Relaxed surfaces of CNb2Se2 (P-3m1)

Miller indices refer to the conventional cell with roughly a = 3.4 Å, c = 8.9 Å. A slab's termination, or an adsorbate's site, needn't be the most stable one. Unless it was free, the lattice is the bulk crystal's, which may come from another functional.

A (0001) slab (2 C, 4 Nb and 4 Se atoms), relaxed in r2SCAN+D4:
10
Lattice="3.3249 0 0 -1.6625 2.8795 0 0 0 29.8191" pbc="T T F"
Se 0 1.92 7.39
Nb 1.662 0.96 9.174
C 0 0 10.335
Nb 0 1.92 11.498
Se 1.662 0.96 13.281
Se 0 1.92 16.538
Nb 1.662 0.96 18.321
C 0 0 19.484
Nb 0 1.92 20.646
Se 1.662 0.96 22.429
